Relaxed surfaces of CsTi3O6 (C2/m)

Miller indices refer to the conventional cell with roughly a = 17.5 Å, b = 3.9 Å, c = 8.9 Å, beta = 99.8°. A slab's termination, or an adsorbate's site, needn't be the most stable one. Unless it was free, the lattice is the bulk crystal's, which may come from another functional.

A (100) slab (8 Cs, 48 O and 24 Ti atoms, net moment 8 μB), relaxed in r2SCAN:
80
Lattice="7.7249 0 0 0 8.9627 0 0 0 33.4931" pbc="T T F"
Cs 3.862 2.783 8.527
Cs 0 6.093 8.517
O 1.962 1.471 10.336
O 5.763 1.471 10.336
O 1.931 4.428 10.328
O 5.794 4.428 10.328
O 1.9 7.408 10.33
O 5.825 7.408 10.33
Ti 1.931 8.921 11.409
Ti 5.793 8.921 11.409
Ti 1.906 2.941 11.48
Ti 5.819 2.941 11.48
Ti 1.955 5.927 11.459
Ti 5.77 5.927 11.459
O 0 2.946 12.009
O 3.862 2.951 11.985
O 0 5.917 11.974
O 3.862 5.92 11.998
O 0 8.923 11.975
O 3.862 8.915 11.974
O 1.929 1.44 12.976
O 5.796 1.44 12.976
O 1.93 4.439 12.991
O 5.795 4.439 12.991
O 1.935 7.425 12.966
O 5.79 7.425 12.966
Ti 0 1.439 13.538
Ti 3.862 1.443 13.517
Ti 3.862 4.441 13.514
Ti 0 4.45 13.517
Ti 0 7.416 13.464
Ti 3.862 7.418 13.487
O 0 2.949 14.636
O 3.862 2.943 14.629
O 0 5.944 14.644
O 0 8.896 14.622
O 3.862 8.903 14.621
O 3.862 5.938 14.651
Cs 1.928 7.835 16.713
Cs 5.797 7.835 16.713
Cs 1.934 3.877 16.78
Cs 5.791 3.877 16.78
O 0 5.773 18.842
O 3.862 5.768 18.849
O 0 2.809 18.872
O 3.862 2.815 18.871
O 0 8.769 18.864
O 3.862 8.762 18.857
Ti 0 1.306 19.976
Ti 3.862 1.31 19.955
Ti 0 4.294 20.006
Ti 3.862 4.296 20.029
Ti 0 7.271 19.979
Ti 3.862 7.261 19.976
O 1.934 1.309 20.517
O 5.791 1.309 20.517
O 1.928 4.287 20.527
O 5.797 4.287 20.527
O 1.932 7.272 20.503
O 5.793 7.272 20.503
O 0 2.797 21.519
O 3.862 2.788 21.518
O 0 5.791 21.495
O 3.862 5.795 21.519
O 0 8.76 21.508
O 3.862 8.766 21.484
Ti 1.907 5.785 22.034
Ti 5.818 5.785 22.034
Ti 1.956 8.77 22.013
Ti 5.769 8.77 22.013
Ti 1.931 2.79 22.084
Ti 5.794 2.79 22.084
O 1.901 1.278 23.157
O 5.824 1.278 23.157
O 1.962 4.304 23.163
O 5.763 4.304 23.163
O 1.931 7.284 23.165
O 5.794 7.284 23.165
Cs 3.862 5.619 24.977
Cs 0 8.929 24.967

A (20-1) slab (4 Cs, 24 O and 12 Ti atoms, net moment 1.3 μB), relaxed in r2SCAN:
40
Lattice="3.8624 0 0 1.9312 11.418 0 0 0 28.0671" pbc="T T F"
O 3.862 2.823 8.248
O 1.931 0.63 8.383
Ti 1.931 2.297 8.64
O 1.931 4.558 8.567
Ti 3.862 4.791 8.714
Cs 1.931 9.872 8.709
O 3.862 6.684 8.777
O 1.931 2.605 10.476
Ti 3.862 7.017 10.58
Ti 1.931 4.46 10.701
O 3.862 4.8 10.666
O 1.931 6.586 10.909
O 3.862 8.823 10.926
Cs 3.862 1.69 12.578
O 1.931 4.615 12.717
O 3.862 6.832 12.685
Ti 3.862 9.001 12.81
Ti 1.931 6.384 13.002
O 1.931 8.583 13.152
O 3.862 10.813 13.2
O 1.931 6.561 14.867
O 3.862 8.791 14.915
Ti 3.862 10.991 15.065
Ti 1.931 8.373 15.257
O 1.931 1.342 15.35
O 1.931 10.542 15.382
Cs 3.862 4.267 15.489
O 1.931 8.552 17.141
O 3.862 10.788 17.159
O 3.862 1.157 17.401
Ti 1.931 1.496 17.366
Ti 1.931 10.358 17.487
O 1.931 3.351 17.592
O 1.931 10.69 19.29
Ti 3.862 1.166 19.353
Ti 1.931 3.66 19.427
Cs 3.862 7.502 19.358
O 1.931 1.398 19.5
O 1.931 5.327 19.684
O 3.862 3.133 19.819

A (310) slab (8 Cs, 48 O and 24 Ti atoms, net moment 8 μB), relaxed in r2SCAN:
80
Lattice="8.9627 0 0 1.3745 10.313 0 0 0 28.1243" pbc="T T F"
O 4.371 0.616 8.347
O 1.483 0.615 8.375
O 7.418 0.599 8.364
O 5.92 3.04 8.982
O 8.903 3.006 8.956
O 2.935 2.985 9.069
Cs 7.833 5.719 9.102
Cs 3.838 5.796 9.114
Ti 7.274 9.675 9.076
Ti 4.307 9.814 9.134
Ti 1.32 9.652 9.152
O 8.766 8.538 9.389
O 2.88 8.586 9.384
O 5.733 8.565 9.352
Ti 7.413 2.005 9.517
Ti 1.392 2.072 9.544
Ti 4.471 2.065 9.532
O 5.914 0.826 10.477
O 8.906 0.849 10.496
O 2.935 0.636 10.571
O 4.409 2.713 11.444
O 1.452 2.728 11.47
O 7.412 2.764 11.45
O 2.926 5.208 11.982
O 5.945 5.227 11.989
O 8.893 5.202 11.984
Ti 5.897 1.536 12.33
Cs 7.835 8.085 12.347
Ti 2.943 1.546 12.361
Ti 8.917 1.511 12.374
Cs 3.812 8.122 12.361
Ti 1.466 4.343 12.653
Ti 4.465 4.3 12.689
Ti 7.424 4.291 12.657
O 1.402 0.619 13.037
O 4.468 0.611 13.046
O 7.399 0.612 12.975
O 2.935 3.137 13.621
O 5.93 3.068 13.577
O 8.899 3.084 13.596
O 7.402 5.006 14.504
O 1.438 5.059 14.528
O 4.407 5.075 14.547
O 2.938 7.531 15.15
O 5.869 7.532 15.078
O 8.935 7.524 15.087
Ti 5.872 3.843 15.435
Ti 8.871 3.8 15.471
Ti 2.913 3.852 15.467
Cs 6.525 0.021 15.763
Cs 2.502 0.058 15.778
Ti 1.421 6.632 15.75
Ti 4.44 6.608 15.794
Ti 7.394 6.598 15.763
O 1.444 2.941 16.14
O 4.392 2.916 16.135
O 7.411 2.935 16.143
O 2.925 5.379 16.674
O 5.928 5.43 16.68
O 8.885 5.415 16.654
O 1.431 7.294 17.628
O 4.423 7.317 17.647
O 7.403 7.507 17.553
Ti 2.924 6.138 18.607
Ti 5.866 6.078 18.593
Ti 8.945 6.071 18.58
O 2.946 9.918 18.735
O 8.831 9.87 18.741
O 5.979 9.891 18.773
Cs 6.499 2.347 19.01
Cs 2.505 2.424 19.023
Ti 7.405 8.642 18.991
Ti 1.429 8.804 18.973
Ti 4.438 8.781 19.048
O 4.417 5.103 19.143
O 7.402 5.158 19.055
O 1.434 5.138 19.168
O 8.854 7.529 19.749
O 2.919 7.544 19.761
O 5.966 7.527 19.778

A (110) slab (6 Cs, 36 O and 18 Ti atoms, net moment 6 μB), relaxed in r2SCAN:
60
Lattice="8.8549 0 0 -1.3912 8.854 0 0 0 26.7542" pbc="T T F"
O 2.432 1.875 8.029
O 1.909 4.903 8.026
O 1.436 7.905 8.112
Ti 3.118 3.561 8.51
Ti 2.672 6.54 8.514
Ti 3.675 0.625 8.612
O 4.833 2.29 8.888
O 4.366 5.258 8.87
O 3.877 8.278 8.866
Cs 7.979 4.894 9.14
Cs 0.086 0.298 9.478
O 3.525 0.629 10.446
O 3.196 3.58 10.504
O 2.739 6.527 10.494
Ti 4.901 2.378 10.743
Ti 4.412 5.288 10.692
Ti 4.002 8.212 10.754
O 5.322 6.945 10.976
O 6.163 1.028 11.071
O 5.765 3.985 11.065
O 0.919 4.744 11.944
O 0.457 7.66 11.947
O 1.376 1.818 11.957
Ti 2.228 3.435 12.23
Ti 1.773 6.389 12.222
Ti 2.679 0.475 12.26
O 3.006 8.103 12.501
O 3.933 2.175 12.553
O 3.479 5.147 12.563
Cs 7.612 2.375 13.387
Cs 7.022 6.214 13.367
O 2.3 3.442 14.191
O 1.846 6.415 14.201
O 2.773 0.486 14.253
Ti 4.006 2.201 14.532
Ti 3.551 5.155 14.524
Ti 3.1 8.115 14.494
O 5.322 0.929 14.807
O 4.86 3.845 14.81
O 4.403 6.771 14.797
O 0.014 4.605 15.689
O -0.384 7.562 15.684
O 0.457 1.644 15.778
Ti 1.777 0.377 16
Ti 0.878 6.212 16.011
Ti 1.367 3.301 16.062
O 2.583 5.009 16.25
O 3.04 2.062 16.261
O 2.254 7.96 16.308
Cs 5.693 8.291 17.276
Cs 6.655 3.696 17.614
O 1.902 0.311 17.888
O 1.413 3.331 17.884
O 0.946 6.299 17.866
Ti 2.103 7.964 18.142
Ti 3.107 2.05 18.24
Ti 2.661 5.029 18.244
O 4.343 0.685 18.642
O 3.87 3.686 18.728
O 3.347 6.714 18.725

A (101) slab (6 Cs, 36 O and 18 Ti atoms, net moment 3.8 μB), relaxed in r2SCAN with the first 22 atoms held:
60
Lattice="3.8624 0 0 0 20.696 0 0 0 27.4712" pbc="T T F"
O 1.931 2.501 11.885
O 1.931 7.643 11.892
O 0 0.297 12.165
Ti 1.931 0.718 12.459
Ti 0 18.894 12.548
O 1.931 19.335 12.841
O 0 12.023 13.099
O 0 17.112 13.134
O 1.931 9.811 13.404
Cs 1.931 14.322 13.532
Ti 0 10.265 13.718
Ti 1.931 7.691 13.753
Cs 0 3.634 13.939
O 0 8.145 14.067
O 1.931 0.844 14.337
O 1.931 5.933 14.372
O 0 19.317 14.63
Ti 1.931 19.758 14.923
Ti 0 17.238 15.013
O 1.931 17.659 15.306
O 0 10.313 15.58
O 0 15.455 15.586
O 0 15.305 8.306
O 1.931 13.132 8.433
Ti 0 13.696 8.749
O 0 11.465 9.04
Ti 1.931 11.286 9.176
O 1.931 9.417 9.508
O 1.931 4.179 9.57
O 0 1.978 9.66
Cs 0 6.395 9.722
Ti 1.931 2.556 10.023
Cs 1.931 16.607 10.08
O 1.931 0.299 10.216
Ti 0 0.059 10.264
O 0 13.719 10.631
O 0 18.898 10.683
O 1.931 11.553 11.114
Ti 0 11.933 11.163
Ti 1.931 9.389 11.337
O 0 9.831 11.607
O 1.931 8.125 15.865
Ti 0 8.566 16.135
Ti 1.931 6.023 16.308
O 0 6.402 16.357
O 1.931 4.237 16.84
O 1.931 19.754 16.789
Ti 1.931 17.896 17.207
O 0 17.656 17.255
Cs 0 1.349 17.391
Ti 0 15.4 17.448
Cs 1.931 11.56 17.749
O 1.931 15.977 17.812
O 0 13.777 17.902
O 0 8.539 17.963
Ti 0 6.67 18.296
O 1.931 6.491 18.431
Ti 1.931 4.259 18.723
O 0 4.824 19.038
O 1.931 2.65 19.165

A (201) slab (4 Cs, 24 O and 12 Ti atoms, net moment 1.4 μB), relaxed in r2SCAN:
40
Lattice="3.8624 0 0 -1.9312 13.4032 0 0 0 26.4865" pbc="T T F"
O 1.931 9.542 8.325
O 0 0.056 8.474
O 0 11.675 8.477
Ti 1.931 11.391 8.577
Ti 1.931 0.473 8.95
O 1.931 2.169 9.151
Cs 0 4.587 9.299
Ti 1.931 8.834 10.004
O 1.931 6.976 10.138
O 0 9.218 10.435
O 1.931 11.027 10.491
Ti 0 11.366 10.598
O 0 13.238 10.687
Cs 0 1.79 11.87
Ti 1.931 6.587 11.982
O 1.931 4.721 12.091
O 1.931 8.704 12.153
O 0 6.919 12.382
Ti 0 9.077 12.546
O 0 10.867 12.507
Ti 1.931 4.326 13.941
O 1.931 2.536 13.98
O 1.931 6.484 14.104
O 0 4.699 14.333
O 0 8.682 14.396
Ti 0 6.816 14.505
Cs 1.931 11.613 14.616
O 1.931 0.165 15.799
Ti 1.931 2.037 15.889
O 0 2.376 15.996
O 1.931 4.185 16.051
O 0 6.427 16.348
Ti 0 4.569 16.483
Cs 1.931 8.816 17.188
O 0 11.234 17.335
Ti 0 12.93 17.537
Ti 0 2.013 17.909
O 1.931 1.728 18.009
O 1.931 13.347 18.013
O 0 3.861 18.162

A (111) slab (6 Cs, 36 O and 18 Ti atoms, net moment 1.9 μB), relaxed in r2SCAN:
60
Lattice="8.8549 0 0 -0.5488 9.7441 0 0 0 26.3925" pbc="T T F"
Cs 0.944 1.596 8.134
O 6.9 9.546 8.217
O 5.871 4.266 8.273
O 3.126 6.748 8.395
Ti 4.587 5.583 8.654
O 4.766 1.774 9.13
Ti 6.341 0.574 9.24
O 5.437 6.988 9.519
Ti 3.642 8.058 9.598
O 2.375 9.427 9.666
O 7.26 2.114 9.801
Ti 5.854 3.312 9.84
Cs -0.33 7.258 9.978
O 3.999 4.525 10.098
Ti 3.666 1.101 10.64
O 4.948 9.413 10.656
O 2.368 2.304 10.809
O 6.566 4.655 11.015
Ti 5.225 5.892 11.207
O 3.578 7.27 11.416
O 4.886 2.473 11.636
Ti 3.238 3.851 11.753
O 1.811 5.07 12.009
O 6.115 7.385 12.217
O 3.664 0.261 12.44
Cs 8.578 2.442 12.4
Ti 4.883 8.632 12.466
O 4.302 5.232 12.862
Ti 2.584 6.459 12.941
O 1.293 7.776 13.067
O 6.17 0.39 13.326
Ti 4.88 1.707 13.452
O 3.162 2.934 13.53
Ti 2.032 9.277 13.926
Cs 7.74 5.723 13.992
O 3.799 7.904 13.953
O 1.348 0.78 14.176
O 5.652 3.095 14.384
Ti 4.226 4.315 14.64
O 2.578 5.692 14.756
O 3.886 0.896 14.977
Ti 2.238 2.273 15.185
O 0.897 3.511 15.378
O 5.096 5.862 15.583
O 1.967 8.497 15.736
Ti 3.798 7.065 15.752
O 3.464 3.641 16.294
Cs 7.793 0.908 16.414
Ti 1.61 4.853 16.553
O 0.204 6.052 16.591
O 4.539 8.483 16.727
Ti 3.822 0.108 16.795
O 2.027 1.178 16.873
Ti 1.122 7.591 17.152
O 2.697 6.392 17.263
Ti 2.876 2.582 17.739
O 4.337 1.418 17.998
O 1.593 3.9 18.12
O 0.015 8.363 18.175
Cs 6.52 6.569 18.259

A (101) slab (6 Cs, 36 O and 18 Ti atoms, net moment 3.9 μB), relaxed in r2SCAN with the first 22 atoms held:
60
Lattice="3.8624 0 0 0 20.696 0 0 0 27.3746" pbc="T T F"
Ti 0 6.874 11.795
Ti 1.931 4.354 11.885
O 0 4.775 12.178
O 1.931 2.571 12.459
O 1.931 18.125 12.452
O 0 15.921 12.732
Ti 1.931 16.342 13.026
Ti 0 13.822 13.115
O 1.931 14.263 13.408
O 0 6.951 13.666
O 0 12.04 13.701
O 1.931 4.739 13.971
Cs 1.931 9.25 14.099
Ti 1.931 2.619 14.32
Ti 0 5.193 14.285
Cs 0 19.258 14.506
O 0 3.073 14.634
O 1.931 0.861 14.939
O 1.931 16.468 14.904
O 0 14.245 15.197
Ti 1.931 14.686 15.49
Ti 0 12.166 15.58
O 1.931 17.832 8.416
Ti 0 17.358 8.507
O 0 15.608 8.818
O 0 10.218 8.864
O 1.931 8.07 9.022
Ti 0 8.624 9.347
O 0 6.407 9.626
Ti 1.931 6.243 9.747
O 1.931 4.366 10.066
Cs 0 1.496 10.292
O 0 17.746 10.383
O 1.931 20.026 10.355
Cs 1.931 11.593 10.533
Ti 1.931 18.357 10.555
Ti 0 15.522 10.69
O 1.931 15.892 10.967
O 0 8.651 11.23
O 0 13.775 11.244
O 1.931 6.489 11.698
O 1.931 12.537 15.686
O 0 5.258 16.097
O 0 10.369 16.112
O 1.931 3.089 16.416
Ti 0 3.411 16.676
Ti 1.931 0.68 16.876
O 0 1.238 16.987
O 1.931 19.672 17.044
O 1.931 14.636 17.341
Cs 0 17.236 17.546
Ti 1.931 12.733 17.631
O 0 12.558 17.762
Ti 0 10.282 17.968
Cs 1.931 6.367 18.258
O 1.931 10.868 18.317
O 0 8.668 18.423
O 0 3.701 18.584
Ti 0 1.899 18.847
O 1.931 1.374 18.905

A (001) slab (4 Cs, 24 O and 12 Ti atoms, net moment 4 μB), relaxed in r2SCAN:
40
Lattice="3.8624 0 0 -1.9312 8.6417 0 0 0 32.9454" pbc="T T F"
O 0 5.093 8.265
Ti 1.931 4.706 8.534
O 0 7.944 8.935
O 1.931 3.199 9.531
Ti 0 6.531 9.805
O 1.931 6.001 10.007
Cs 0 1.061 10.226
Ti 1.931 4.213 11.188
O 0 4.605 11.284
O 0 7.281 11.711
O 1.931 2.758 12.519
O 1.931 5.418 12.932
Ti 0 5.936 12.866
Cs 0 0.396 14.021
Ti 1.931 3.666 14.091
O 0 4.136 14.215
O 0 6.765 14.59
O 1.931 2.333 15.408
O 1.931 4.956 15.83
Ti 0 5.463 15.88
Ti 1.931 3.179 17.065
O 0 3.686 17.116
O 0 6.309 17.538
O 1.931 1.877 18.355
O 1.931 4.505 18.73
Ti 0 4.976 18.854
Cs 1.931 8.246 18.925
O 0 3.224 20.013
Ti 1.931 2.706 20.079
O 0 5.884 20.426
O 1.931 1.36 21.235
O 1.931 4.037 21.662
Ti 0 4.428 21.757
Cs 1.931 7.58 22.719
O 0 2.641 22.938
Ti 1.931 2.111 23.14
O 0 5.443 23.414
O 1.931 0.697 24.011
Ti 0 3.936 24.411
O 1.931 3.549 24.681

A (31-1) slab (8 Cs, 48 O and 24 Ti atoms, net moment 4 μB), relaxed in r2SCAN:
80
Lattice="9.7595 0 0 3.5552 9.7779 0 0 0 28.2142" pbc="T T F"
O 6.041 9.699 7.906
O 10.257 2.708 8.267
O 2.607 4.595 8.336
O 5.299 2.213 8.636
Cs 4.1 7.335 8.581
Ti 1.634 1.183 8.698
Cs 8.794 8.883 8.788
Ti 3.891 3.388 8.897
O 7.661 3.596 9.352
O 9.668 5.537 9.447
Ti 10.886 4.194 9.456
Ti 8.937 2.084 9.622
O 0.271 0.48 9.674
O 2.647 2.228 9.892
O 7.377 1.138 10.202
Ti 6.239 2.551 10.218
O 4.861 4.323 10.206
O 6.961 6.261 10.543
Ti 8.238 5.002 10.55
O 9.774 3.184 10.877
O 2.111 4.646 11.231
O 4.958 1.935 11.524
Ti 3.593 3.16 11.486
O 4.214 6.738 11.514
Ti 5.53 5.439 11.627
O 6.964 3.898 11.777
Cs 5.983 9.275 11.773
O 9.079 5.314 12.3
Ti 2.81 6.046 12.544
O 11.169 7.292 12.496
Ti 10.604 3.625 12.625
O 2.153 2.434 12.71
O 4.246 4.48 12.893
Cs 7.359 0.402 13.152
O 6.371 5.929 13.38
Ti 7.742 4.27 13.545
Ti 9.819 6.646 13.54
O 9.098 3.019 13.618
O 8.464 7.935 13.592
O 11.253 5.021 13.821
O 3.59 6.49 14.393
O 6.38 3.576 14.622
O 5.745 8.491 14.596
Ti 5.025 4.865 14.674
Ti 7.101 7.241 14.669
O 8.473 5.582 14.834
Cs 3.93 1.33 15.062
O 10.597 7.031 15.322
O 12.691 9.076 15.505
Ti 4.239 7.886 15.589
O 3.674 4.219 15.718
Ti 2.274 5.464 15.671
O 5.764 6.196 15.915
Cs 8.86 2.236 16.441
O 7.879 7.613 16.437
Ti 9.313 6.071 16.588
O 10.629 4.773 16.7
Ti 11.25 8.351 16.729
O 9.885 9.576 16.69
O 2.973 6.864 16.983
O 5.069 8.326 17.337
O 7.882 5.249 17.671
Ti 6.605 6.508 17.664
O 3.911 0.595 18.013
O 9.982 7.187 18.008
Ti 8.605 8.96 17.996
O 12.196 9.283 18.322
O 1.257 1.253 18.541
Ti 5.907 9.427 18.593
O 5.176 5.974 18.767
Ti 3.957 7.316 18.758
O 7.182 7.914 18.862
Ti 10.952 8.123 19.317
Cs 6.049 2.628 19.426
Ti 9.654 0.55 19.516
Cs 10.743 4.175 19.633
O 9.544 9.298 19.578
O 12.236 6.916 19.879
O 4.586 8.803 19.947
O 8.802 1.812 20.309

A (311) slab (8 Cs, 48 O and 24 Ti atoms, net moment 4 μB), relaxed in r2SCAN with the first 33 atoms held:
80
Lattice="9.7595 0 0 -1.0307 10.353 0 0 0 28.6369" pbc="T T F"
O 9.095 2.562 12.092
O 6.97 4.619 12.119
Ti 5.601 3.347 12.277
Ti 7.714 0.978 12.46
O 4.22 1.763 12.645
O 5.314 10.059 12.618
Cs 7.958 7.762 13.027
O 2.079 3.243 13.059
O -0.071 5.265 13.097
Ti 8.327 3.989 13.262
Ti 0.714 1.632 13.453
O 9.09 0.389 13.584
O 6.957 2.42 13.624
O 4.829 3.914 14.036
O 2.696 5.946 14.076
Ti 1.313 4.702 14.208
Ti 3.459 2.345 14.398
O 2.098 1.069 14.563
O -0.053 3.091 14.601
Cs 2.798 8.926 14.633
O 7.566 4.572 15.016
O 5.442 6.629 15.042
Ti 4.072 5.357 15.2
Ti 6.185 2.987 15.383
O 4.816 1.715 15.541
O 2.691 3.772 15.568
O 0.55 5.252 15.983
O 8.16 7.274 16.02
Cs 6.429 9.771 15.95
Ti 6.799 5.998 16.185
Ti 8.944 3.641 16.376
O 7.562 2.398 16.507
O 5.428 4.429 16.547
Cs 3.96 4.512 8.229
O 4.906 7.223 8.238
O 6.971 9.875 8.212
Ti 5.783 8.541 8.899
O 0.893 0.605 9.25
O 8.488 2.426 9.274
Ti 8.391 9.412 9.541
Ti 7.351 0.991 9.593
Cs 9.036 5.542 9.916
O 0.225 8.531 9.925
O 4.873 9.896 9.855
O 7.162 7.958 9.97
O 3.611 1.255 10.206
O 1.502 3.28 10.158
Ti 0.203 1.997 10.324
Ti 1.227 10.066 10.479
O 8.647 0.211 10.863
O 6.312 1.896 11.073
O 4.216 3.945 11.148
Ti 2.888 2.628 11.296
Ti 4.964 0.321 11.412
O 2.602 9.4 11.617
O 1.474 1.098 11.716
Cs 4.343 6.884 11.699
O 3.304 5.921 16.931
O 1.191 7.925 17.088
Ti -0.178 6.714 17.172
Ti 1.873 4.334 17.356
O 0.545 3.037 17.481
O 8.218 5.078 17.531
O 5.9 6.715 17.818
Ti 2.539 7.122 18.233
Ti 4.618 4.89 18.337
O 3.279 3.656 18.385
O 1.156 5.713 18.445
Cs 2.358 0.578 18.45
O 8.641 7.393 18.759
O 6.27 9.347 18.811
O 3.4 8.672 18.859
Ti 7.202 5.961 19.081
Ti 5.07 7.871 19.181
O 6.095 4.481 19.362
O 3.894 6.247 19.43
Cs 7.848 1.979 19.6
Ti 7.736 8.726 19.741
O 6.589 7.349 20.446
O 8.617 10.045 20.354
